Relaxed structures from a DFT study of a vacancy of Mg next to a vacancy of O in MgO (Fm-3m)

They can include metastable forms and reference structures, such as a clean host or a free molecule. Learned potentials proposed many of the starting structures, and made any amorphous part.

A periodic cell (79 Mg and 79 O atoms, charge -2), relaxed in DD-r2SCAN (33.3% exact exchange):
158
Lattice="4.1658 8.3316 -8.3316 8.3316 8.3316 4.1658 8.3316 -8.3316 4.1658" pbc="T T T"
Mg 4.165 6.314 -6.314
Mg 6.183 8.332 -6.287
O 8.33 4.163 -6.246
O 6.246 6.237 -6.237
O 8.35 8.332 -6.222
Mg 10.478 2.018 -4.165
O 8.311 2.095 -4.165
O 12.495 2.227 -4.165
Mg 4.16 4.174 -4.171
O 6.245 4.166 -4.162
Mg 8.335 4.157 -4.167
O 10.399 4.185 -4.165
Mg 12.493 4.187 -4.165
O 8.325 6.248 -4.163
Mg 10.405 6.248 -4.167
Mg 6.235 6.253 -4.17
O 12.495 6.26 -4.165
Mg 8.319 8.332 -4.17
O 10.415 8.332 -4.16
Mg 12.494 8.332 -4.165
O 8.325 10.416 -4.163
Mg 10.405 10.415 -4.167
O 12.495 10.403 -4.165
O 10.399 12.478 -4.165
Mg 12.493 12.477 -4.165
O 12.495 14.436 -4.165
O 4.162 6.236 -4.144
O 6.257 8.332 -4.145
Mg 6.244 0 -2.078
O 8.31 0 -2.07
Mg 10.478 0 -2.148
Mg 12.497 2.018 -2.148
O 2.08 2.095 -2.092
Mg 4.151 2.075 -2.071
O 6.246 2.086 -2.081
Mg 8.339 2.074 -2.092
O 10.412 2.083 -2.082
O 14.577 2.095 -2.071
O 4.163 4.165 -2.081
Mg 6.246 4.164 -2.08
O 8.33 4.162 -2.083
Mg 10.421 4.155 -2.091
O 12.494 4.186 -2.069
Mg 14.569 4.162 -2.086
O 16.661 4.169 -2.081
O 6.246 6.246 -2.081
Mg 8.328 6.241 -2.084
Mg 12.493 6.248 -2.076
O 10.412 6.251 -2.085
O 14.575 6.252 -2.082
Mg 16.672 6.257 -2.071
O 8.332 8.332 -2.089
Mg 10.413 8.332 -2.082
O 12.498 8.332 -2.084
Mg 14.58 8.332 -2.082
Mg 8.328 10.422 -2.084
O 10.412 10.412 -2.085
Mg 12.493 10.415 -2.076
O 14.575 10.411 -2.082
Mg 16.672 10.406 -2.071
Mg 10.421 12.508 -2.091
O 12.494 12.477 -2.069
Mg 14.569 12.501 -2.086
O 12.495 0 -1.939
O 10.412 -4.162 -0.002
Mg 6.247 -2.085 0.001
O 8.329 -2.081 -0.003
Mg 10.422 -2.074 -0.01
Mg 4.136 0 0.003
O 6.244 0 0.005
Mg 8.337 0 -0.012
O 10.397 0 0.02
Mg 12.492 0 0.021
Mg 2.019 2.046 0.002
O 4.186 2.107 0.003
Mg 6.247 2.086 0.001
O 8.329 2.082 -0.003
Mg 10.422 2.074 -0.01
O 12.493 2.096 0.022
Mg 14.567 2.079 -0.004
Mg 4.161 4.164 0.005
O 6.249 4.171 0.002
Mg 8.332 4.172 0.007
O 10.412 4.162 -0.002
Mg 12.491 4.158 -0.005
O 14.577 4.166 0.004
Mg 16.667 4.175 -0.002
O 8.331 6.235 -0.019
O 12.494 6.248 0.003
Mg 14.575 6.245 0.004
O 16.643 6.237 0
Mg 6.259 6.257 0.012
Mg 10.402 6.252 0.006
Mg 18.809 6.314 0.001
Mg 8.329 8.332 -0.019
O 10.427 8.332 -0.018
Mg 12.488 8.332 0.009
O 14.572 8.332 -0.003
Mg 16.645 8.332 0.001
O 18.606 8.332 0.001
Mg 10.402 10.412 0.006
O 12.494 10.415 0.003
Mg 14.575 10.419 0.004
O 8.33 8.332 1.941
Mg 6.255 -4.175 2.093
Mg 10.403 -4.169 2.089
O 8.33 -4.144 2.071
Mg 4.152 -2.076 2.075
O 6.249 -2.081 2.085
Mg 8.33 -2.082 2.077
O 10.412 -2.079 2.087
Mg 12.496 -2.088 2.087
Mg 6.243 0 2.082
O 8.325 0 2.086
Mg 10.411 0 2.084
O 12.492 0 2.092
Mg 14.578 0 2.085
Mg 4.152 2.076 2.075
O 6.249 2.081 2.085
Mg 8.33 2.083 2.077
O 10.412 2.079 2.087
Mg 12.496 2.088 2.087
O 14.578 2.086 2.085
O 8.33 4.144 2.071
Mg 6.255 4.175 2.093
Mg 10.403 4.169 2.089
O 12.495 4.166 2.085
Mg 14.578 4.167 2.086
O 16.661 4.17 2.083
O 6.247 6.248 2.084
O 10.412 6.237 2.074
O 14.577 6.246 2.084
O 18.744 6.249 2.084
Mg 8.332 6.314 2.15
Mg 12.483 6.256 2.095
Mg 16.671 6.258 2.073
Mg 10.35 8.332 2.125
O 12.516 8.332 2.063
O 14.567 0 4.148
O 16.662 2.096 4.146
O 10.426 -4.144 4.168
Mg 10.418 -2.082 4.169
O 12.499 -2.082 4.168
O 10.41 0 4.164
Mg 12.509 0 4.178
Mg 10.418 2.082 4.169
O 12.499 2.082 4.168
Mg 14.591 2.074 4.178
O 10.426 4.144 4.168
Mg 12.492 4.168 4.171
O 14.581 4.161 4.167
Mg 16.664 4.159 4.173
O 12.517 6.225 4.169
Mg 10.35 6.286 4.167
O 12.478 0 6.236
O 14.579 2.084 6.249
Mg 14.645 0 6.316
Mg 16.663 2.018 6.316

A periodic cell (79 Mg and 79 O atoms), relaxed in r2SCAN:
158
Lattice="4.2038 8.4076 -8.4076 8.4076 8.4076 4.2038 8.4076 -8.4076 4.2038" pbc="T T T"
Mg 4.2 6.374 -6.373
Mg 6.24 8.405 -6.367
O 8.415 4.197 -6.294
O 6.303 6.315 -6.304
O 8.425 8.413 -6.293
Mg 10.321 2.041 -4.204
O 8.346 2.119 -4.205
O 10.562 4.14 -4.204
Mg 4.196 4.219 -4.213
O 6.294 4.212 -4.201
Mg 8.376 4.21 -4.208
Mg 12.61 4.383 -4.203
O 4.195 6.298 -4.184
Mg 6.289 6.316 -4.214
O 8.415 6.292 -4.206
Mg 10.492 6.329 -4.206
O 12.61 6.344 -4.203
O 6.312 8.413 -4.19
Mg 8.395 8.406 -4.215
O 10.509 8.41 -4.203
Mg 12.61 8.428 -4.203
O 8.397 10.512 -4.214
Mg 10.511 10.517 -4.205
O 12.61 10.506 -4.203
O 10.494 12.6 -4.209
Mg 12.61 12.605 -4.203
O 12.61 14.591 -4.203
Mg 10.571 -0.002 -2.165
O 12.609 4.139 -2.154
O 8.394 0.005 -2.093
O 2.056 2.1 -2.054
Mg 4.224 2.092 -2.11
O 6.305 2.105 -2.101
Mg 8.385 2.092 -2.091
O 10.554 2.1 -2.147
O 14.666 2.1 -2.146
O 4.191 4.192 -2.089
Mg 6.305 4.208 -2.101
O 8.418 4.192 -2.113
Mg 10.512 4.189 -2.104
Mg 14.709 4.189 -2.105
O 6.305 6.301 -2.101
Mg 8.407 6.297 -2.106
O 10.52 6.291 -2.117
Mg 12.607 6.329 -2.084
O 14.696 6.291 -2.113
Mg 16.825 6.312 -2.091
Mg 6.305 8.402 -2.101
O 8.412 8.402 -2.116
Mg 10.51 8.411 -2.107
O 12.61 8.41 -2.101
Mg 14.706 8.411 -2.102
Mg 8.411 10.515 -2.121
O 10.509 10.51 -2.112
Mg 12.608 10.517 -2.103
O 14.701 10.51 -2.101
Mg 16.786 10.502 -2.113
Mg 10.519 12.627 -2.121
O 12.604 12.6 -2.086
Mg 14.692 12.627 -2.112
O 12.609 0.038 -1.969
Mg 12.609 2.041 -1.913
O 10.498 -4.211 0.009
Mg 6.31 -2.111 0.001
O 8.41 -2.116 0.01
Mg 10.518 -2.095 -0.009
O 2.233 0.038 0.003
Mg 4.241 -0.025 0.005
O 6.32 -0.006 0.006
Mg 8.419 -0.002 -0.01
O 10.497 0.005 0.02
Mg 12.607 -0.025 0.039
Mg 2.289 2.041 0.003
O 4.263 2.119 0.004
Mg 6.326 2.107 0.006
O 8.418 2.104 -0.009
Mg 10.496 2.094 0.03
Mg 14.722 2.092 0.023
Mg 4.233 4.21 0.007
O 6.316 4.212 0
Mg 8.413 4.219 0.011
O 10.519 4.196 -0.007
Mg 12.605 4.21 0.031
O 14.7 4.192 -0.01
Mg 16.824 4.219 -0.006
Mg 6.32 6.316 0.012
O 8.414 6.298 -0.018
Mg 10.499 6.312 0.012
O 12.607 6.292 -0.007
Mg 14.707 6.297 0.001
O 16.795 6.298 -0.007
Mg 18.985 6.374 -0.001
Mg 8.41 8.383 -0.037
O 10.52 8.413 -0.017
Mg 12.598 8.405 0.013
O 14.697 8.402 -0.004
Mg 16.776 8.383 -0.003
O 18.784 8.446 0
Mg 10.521 10.502 -0.027
O 12.599 10.512 0.011
Mg 14.691 10.515 -0.003
O 12.608 2.119 0.062
O 8.408 8.446 1.971
Mg 6.308 -4.218 2.107
Mg 10.505 -4.218 2.107
Mg 4.192 -2.095 2.093
O 6.321 -2.117 2.115
Mg 8.41 -2.078 2.086
O 10.496 -2.117 2.119
Mg 12.61 -2.111 2.108
Mg 6.311 0.003 2.104
O 8.407 0.003 2.103
Mg 10.507 0.003 2.11
O 12.605 -0.006 2.119
Mg 4.232 2.094 2.115
O 6.316 2.103 2.103
Mg 8.409 2.109 2.105
O 10.508 2.103 2.114
Mg 12.606 2.107 2.124
O 14.712 2.105 2.103
O 4.195 4.197 2.092
Mg 6.325 4.219 2.114
O 8.413 4.192 2.088
Mg 10.497 4.219 2.123
O 12.612 4.212 2.114
Mg 14.712 4.208 2.103
O 16.813 4.212 2.092
O 6.307 6.315 2.103
O 10.509 6.315 2.105
Mg 12.599 6.316 2.119
O 14.712 6.301 2.103
Mg 16.825 6.316 2.087
O 18.916 6.315 2.101
O 12.623 8.413 2.096
Mg 14.712 8.402 2.103
O 8.408 -4.268 2.157
Mg 8.409 6.374 2.172
Mg 10.446 8.405 2.167
O 16.817 2.119 4.145
O 10.455 -4.268 4.206
Mg 10.525 -2.078 4.209
O 12.602 -2.116 4.209
O 10.508 0.003 4.206
Mg 12.622 -0.002 4.217
O 14.705 0.005 4.192
Mg 10.506 2.109 4.208
O 12.62 2.104 4.216
Mg 14.703 2.092 4.184
O 10.523 4.192 4.211
Mg 12.6 4.219 4.212
O 14.724 4.192 4.216
Mg 16.82 4.21 4.175
O 12.629 6.298 4.213
Mg 10.439 6.374 4.208
Mg 16.816 2.041 6.119
O 12.592 0.005 6.296
Mg 14.777 -0.002 6.369
O 14.759 2.1 6.352

A periodic cell (79 Mg and 79 O atoms, charge -1, net moment 1 μB), relaxed in r2SCAN:
158
Lattice="4.2038 8.4076 -8.4076 8.4076 8.4076 4.2038 8.4076 -8.4076 4.2038" pbc="T T T"
Mg 4.204 6.37 -6.37
O 8.403 4.205 -6.307
O 6.306 6.32 -6.32
Mg 8.396 6.307 -6.309
O 8.387 8.408 -6.314
Mg 8.396 10.509 -6.309
Mg 6.246 8.408 -6.231
Mg 10.577 2.034 -4.203
O 8.387 2.114 -4.202
O 2.102 4.204 -4.202
Mg 4.199 4.212 -4.209
O 6.302 4.206 -4.202
Mg 8.415 4.192 -4.204
O 10.497 4.221 -4.205
Mg 12.598 4.232 -4.203
O 4.207 6.294 -4.185
Mg 6.293 6.3 -4.195
O 8.398 6.308 -4.207
Mg 10.5 6.304 -4.206
O 6.319 8.408 -4.172
Mg 8.401 8.408 -4.197
O 10.501 8.408 -4.208
O 8.398 10.508 -4.207
Mg 10.5 10.511 -4.206
O 10.497 12.595 -4.205
Mg 12.598 12.584 -4.203
Mg 10.579 0 -2.17
Mg 12.611 2.038 -2.166
Mg 6.312 0 -2.103
O 8.389 0 -2.09
O 2.102 2.088 -2.084
Mg 4.191 2.1 -2.094
O 6.295 2.1 -2.095
Mg 8.42 2.092 -2.112
O 10.515 2.101 -2.103
O 14.714 2.088 -2.116
O 4.199 4.198 -2.095
Mg 6.305 4.201 -2.098
O 8.406 4.198 -2.101
Mg 10.517 4.191 -2.111
O 12.614 4.223 -2.089
Mg 14.703 4.215 -2.096
O 16.811 4.203 -2.103
O 6.306 6.3 -2.097
Mg 8.405 6.297 -2.102
O 10.507 6.307 -2.107
Mg 12.607 6.307 -2.098
O 14.708 6.311 -2.098
Mg 16.826 6.319 -2.087
O 8.41 8.408 -2.106
Mg 10.508 8.408 -2.107
O 12.61 8.408 -2.105
Mg 14.714 8.408 -2.101
Mg 8.405 10.519 -2.102
O 10.507 10.509 -2.107
Mg 12.607 10.509 -2.098
O 14.708 10.504 -2.098
Mg 16.826 10.497 -2.087
Mg 10.518 12.624 -2.111
O 12.614 12.593 -2.089
Mg 14.703 12.601 -2.096
O 12.632 0 -1.966
Mg 6.314 -2.11 0.001
O 8.408 -2.101 -0.004
Mg 10.52 -2.092 -0.011
Mg 4.267 0 0.003
O 6.309 0 0.004
Mg 8.423 0 -0.014
O 10.5 0 0.015
Mg 12.598 0 0.027
O 4.184 2.092 0.003
Mg 6.314 2.11 0.001
O 8.408 2.101 -0.004
Mg 10.52 2.092 -0.011
O 12.614 2.114 0.019
Mg 14.701 2.108 0.009
Mg 2.043 2.18 0.002
Mg 4.205 4.215 0.006
O 6.3 4.2 0.003
Mg 8.409 4.209 0.006
O 10.51 4.204 0.002
Mg 12.607 4.196 -0.005
O 14.71 4.202 0.001
Mg 16.822 4.216 0
Mg 6.317 6.315 0.015
O 8.411 6.292 -0.014
Mg 10.497 6.299 -0.007
O 12.604 6.309 0.008
Mg 14.71 6.303 0.005
O 16.795 6.294 0.002
Mg 18.985 6.374 0.001
Mg 8.396 8.408 -0.023
O 10.525 8.408 -0.028
Mg 12.608 8.408 -0.002
O 14.697 8.408 0.007
Mg 16.803 8.408 0.001
O 18.785 8.408 0.001
Mg 10.497 10.516 -0.007
O 12.604 10.506 0.008
Mg 14.71 10.512 0.005
O 8.428 8.408 1.969
Mg 10.45 8.408 2.031
Mg 6.313 -4.214 2.113
O 8.41 -4.184 2.091
Mg 10.499 -4.193 2.099
O 6.298 -2.095 2.098
Mg 8.409 -2.099 2.095
O 10.51 -2.097 2.104
Mg 12.612 -2.104 2.109
Mg 6.31 0 2.106
O 8.403 0 2.102
Mg 10.508 0 2.103
O 12.61 0 2.113
Mg 14.711 0 2.111
O 6.298 2.095 2.098
Mg 8.409 2.1 2.095
O 10.51 2.097 2.104
Mg 12.612 2.105 2.109
O 14.713 2.108 2.107
Mg 6.313 4.214 2.113
O 8.41 4.184 2.091
Mg 10.499 4.193 2.099
O 12.606 4.21 2.109
Mg 14.713 4.207 2.105
O 16.814 4.21 2.102
O 6.31 6.306 2.106
O 10.51 6.32 2.119
Mg 12.598 6.308 2.11
O 14.702 6.308 2.109
Mg 16.828 6.316 2.091
O 18.923 6.307 2.101
O 12.59 8.408 2.118
Mg 8.407 6.369 2.168
O 8.428 -6.168 4.205
O 10.524 -4.171 4.206
O 8.404 -2.089 4.202
Mg 10.515 -2.093 4.208
O 12.616 -2.1 4.209
Mg 8.406 0 4.203
O 10.506 0 4.203
Mg 12.625 0 4.219
O 14.707 0 4.193
O 8.404 2.09 4.202
Mg 10.515 2.093 4.208
O 12.616 2.1 4.209
Mg 14.725 2.093 4.219
O 16.819 2.116 4.189
O 10.524 4.171 4.206
Mg 12.613 4.193 4.21
O 14.708 4.208 4.207
Mg 16.817 4.199 4.21
O 8.428 6.168 4.205
Mg 10.451 6.228 4.206
O 12.592 6.316 4.207
O 12.593 0 6.296
O 14.718 2.102 6.309
Mg 14.782 0 6.376
Mg 16.815 2.039 6.372

A periodic cell (79 Mg and 79 O atoms, charge -2), relaxed in r2SCAN:
158
Lattice="4.2038 8.4076 -8.4076 8.4076 8.4076 4.2038 8.4076 -8.4076 4.2038" pbc="T T T"
Mg 4.203 6.372 -6.372
O 8.406 4.201 -6.303
O 6.302 6.294 -6.294
Mg 6.24 8.408 -6.343
O 8.426 8.408 -6.279
Mg 10.574 2.036 -4.203
O 8.387 2.114 -4.203
O 12.61 2.247 -4.203
Mg 4.198 4.212 -4.209
O 6.302 4.204 -4.2
Mg 8.412 4.195 -4.206
O 10.494 4.223 -4.203
Mg 12.607 4.225 -4.203
O 4.2 6.293 -4.182
Mg 6.292 6.31 -4.208
O 8.401 6.305 -4.201
Mg 10.5 6.305 -4.205
O 12.609 6.317 -4.203
O 6.314 8.408 -4.182
Mg 8.394 8.408 -4.207
O 10.51 8.408 -4.198
Mg 12.608 8.408 -4.203
O 8.401 10.511 -4.201
Mg 10.5 10.51 -4.205
O 12.609 10.498 -4.203
O 10.494 12.592 -4.203
Mg 12.607 12.591 -4.203
O 12.61 14.569 -4.203
Mg 10.574 0 -2.168
Mg 12.611 2.035 -2.168
Mg 6.301 0 -2.097
O 8.386 0 -2.089
O 2.099 2.114 -2.111
Mg 4.189 2.094 -2.089
O 6.303 2.105 -2.1
Mg 8.415 2.093 -2.112
O 10.508 2.102 -2.101
O 14.71 2.114 -2.09
O 4.201 4.203 -2.099
Mg 6.303 4.202 -2.099
O 8.406 4.199 -2.102
Mg 10.516 4.193 -2.11
O 12.608 4.225 -2.088
Mg 14.702 4.201 -2.105
O 16.813 4.207 -2.1
O 6.303 6.302 -2.1
Mg 8.404 6.298 -2.103
O 10.507 6.308 -2.104
Mg 12.607 6.305 -2.095
O 14.708 6.31 -2.101
Mg 16.824 6.315 -2.089
O 8.408 8.408 -2.108
Mg 10.508 8.408 -2.101
O 12.612 8.408 -2.103
Mg 14.713 8.408 -2.101
Mg 8.404 10.517 -2.103
O 10.507 10.507 -2.104
Mg 12.607 10.51 -2.095
O 14.708 10.506 -2.101
Mg 16.824 10.501 -2.089
Mg 10.516 12.623 -2.11
O 12.608 12.591 -2.088
Mg 14.702 12.614 -2.105
O 12.609 0 -1.957
O 10.507 -4.2 -0.002
Mg 6.304 -2.104 0.001
O 8.405 -2.1 -0.003
Mg 10.517 -2.093 -0.01
Mg 4.171 0 0.003
O 6.301 0 0.005
Mg 8.413 0 -0.012
O 10.492 0 0.02
Mg 12.606 0 0.021
Mg 2.038 2.066 0.002
O 4.223 2.126 0.003
Mg 6.304 2.104 0.001
O 8.405 2.1 -0.003
Mg 10.517 2.093 -0.01
O 12.607 2.115 0.022
Mg 14.7 2.098 -0.004
Mg 4.199 4.203 0.005
O 6.306 4.209 0.002
Mg 8.408 4.21 0.007
O 10.507 4.2 -0.002
Mg 12.605 4.196 -0.005
O 14.709 4.204 0.004
Mg 16.819 4.213 -0.002
Mg 6.316 6.314 0.012
O 8.407 6.292 -0.02
Mg 10.497 6.309 0.005
O 12.608 6.305 0.003
Mg 14.708 6.302 0.004
O 16.794 6.293 0
Mg 18.981 6.372 0.001
Mg 8.405 8.408 -0.018
O 10.522 8.408 -0.019
Mg 12.601 8.408 0.009
O 14.705 8.408 -0.003
Mg 16.798 8.408 0.001
O 18.777 8.408 0.001
Mg 10.497 10.507 0.005
O 12.608 10.51 0.003
Mg 14.708 10.514 0.004
O 8.407 8.408 1.959
Mg 6.312 -4.213 2.112
O 8.406 -4.182 2.09
Mg 10.498 -4.206 2.108
Mg 4.19 -2.095 2.093
O 6.305 -2.1 2.104
Mg 8.406 -2.101 2.096
O 10.507 -2.098 2.106
Mg 12.61 -2.107 2.106
Mg 6.3 0 2.1
O 8.401 0 2.105
Mg 10.506 0 2.103
O 12.606 0 2.111
Mg 14.711 0 2.104
Mg 4.19 2.095 2.093
O 6.305 2.1 2.104
Mg 8.406 2.102 2.096
O 10.507 2.098 2.106
Mg 12.61 2.107 2.106
O 14.711 2.105 2.104
Mg 6.312 4.213 2.112
O 8.406 4.182 2.09
Mg 10.498 4.207 2.108
O 12.608 4.205 2.104
Mg 14.711 4.206 2.105
O 16.813 4.208 2.102
O 6.305 6.306 2.103
O 10.506 6.294 2.093
Mg 12.596 6.314 2.115
O 14.71 6.303 2.104
Mg 16.823 6.315 2.092
O 18.915 6.306 2.102
Mg 10.445 8.408 2.143
O 12.63 8.408 2.083
Mg 8.408 6.372 2.17
O 10.521 -4.182 4.206
Mg 10.513 -2.101 4.207
O 12.613 -2.1 4.207
O 10.505 0 4.202
Mg 12.623 0 4.216
O 14.701 0 4.186
Mg 10.513 2.101 4.207
O 12.613 2.1 4.207
Mg 14.724 2.093 4.216
O 16.815 2.116 4.184
O 10.521 4.182 4.206
Mg 12.606 4.205 4.209
O 14.714 4.199 4.206
Mg 16.816 4.197 4.211
Mg 10.445 6.341 4.206
O 12.631 6.282 4.207
O 12.592 0 6.292
O 14.712 2.102 6.307
Mg 14.779 0 6.374
Mg 16.816 2.036 6.374
